Monoclinic La2Zn3Al from first principles

La2Zn3Al was built from Y2Zn3Al (Cm; itself a constructed crystal) by replacing Y by La.

Our DFT code relaxed the cell in r2SCAN, with our DFT code's soft PAW datasets, plane waves to 500 eV, Gaussian smearing of 0.1 eV. A copy was also relaxed with the hybrid HSE06 (our DFT code).

Computing times, on virtual CPUs of a shared AMD EPYC server
Method | k-points | One run
r2SCAN (our DFT code) | 10×10×7 | 2.5 min on 1 CPU
r2SCAN+SOC (our DFT code) | 10×10×7 | 2 min on 4 CPUs
HSE06 (our DFT code) | 8×8×6 | 2.1 min on 6 CPUs
HISS (our DFT code) | 8×8×6 | 1.9 min on 6 CPUs
One run is the wall time to compute the 6-atom cell from scratch, at fixed geometry with those k-points, plus any analysis of its bands, orbitals and charges, which differs between methods.

The plasma energy is the unscreened one, from the bands' slopes on the Fermi surface, which was sampled on a fine grid of its own, and not on the k-mesh. It is not the plasmon's energy, which is shifted by transitions between bands. Among metals that have been measured, Drude fits to optical data mostly come within 10% of such values for simple and noble metals. They are up to about 40% lower for transition metals and their compounds, and lower still for strongly correlated ones. The mean over directions is a root mean square. The resistivity is only the part that phonons cause in a perfect, ordered crystal, by the Boltzmann equation with harmonic phonons and no thermal expansion. In tests, half of 74 compounds measured 1.1 to 2 times r2SCAN's value, or 1.2 to 2.1 times PBEsol's, in part from their defects. A quarter measured more, carbides often several times as much, and a few about a third less than was computed. The mean over directions is the inverse of the mean conductivity, and is near a polycrystal's value. HSE06 tends to make a metal's bands too wide and its moments too large, so a GGA is often nearer to measurement.

The crystal is monoclinic (Cm). Its primitive cell in POSCAR format:
La2Zn3Al
1.0
5.3321 -2.333 -0.2208
5.3321 2.333 -0.2208
-5.2693 0 5.6579
Al Zn La
1 3 2
Direct
0.6307 0.6307 0.8183
0.6344 0.6344 0.4513
0.3072 0.3072 0.9954
0.307 0.307 0.6214
0.0179 0.0179 0.0191
0.9244 0.9244 0.4213

At 0 K, r2SCAN finds no imaginary vibration in a supercell of 192 atoms.

Property | Method and value
Formation energy (eV/atom) | r2SCAN gives −0.440, HSE06 gives −0.449
Volume per atom (Å³) | r2SCAN gives 22.56, HSE06 gives 23.12
Resistivity from phonons at 300 K (mean over directions), in μΩ cm | r2SCAN gives 68.5
Drude plasma energy (mean over directions), in eV | r2SCAN gives 3.23

It has no band gap in r2SCAN. It has none in HSE06 or HISS either. The machine-learned potential PET-OMAD-S disagrees on the volume per atom, giving 20.72 Å³. LDA in the program GPAW has no result, as it didn't converge within the allowed steps.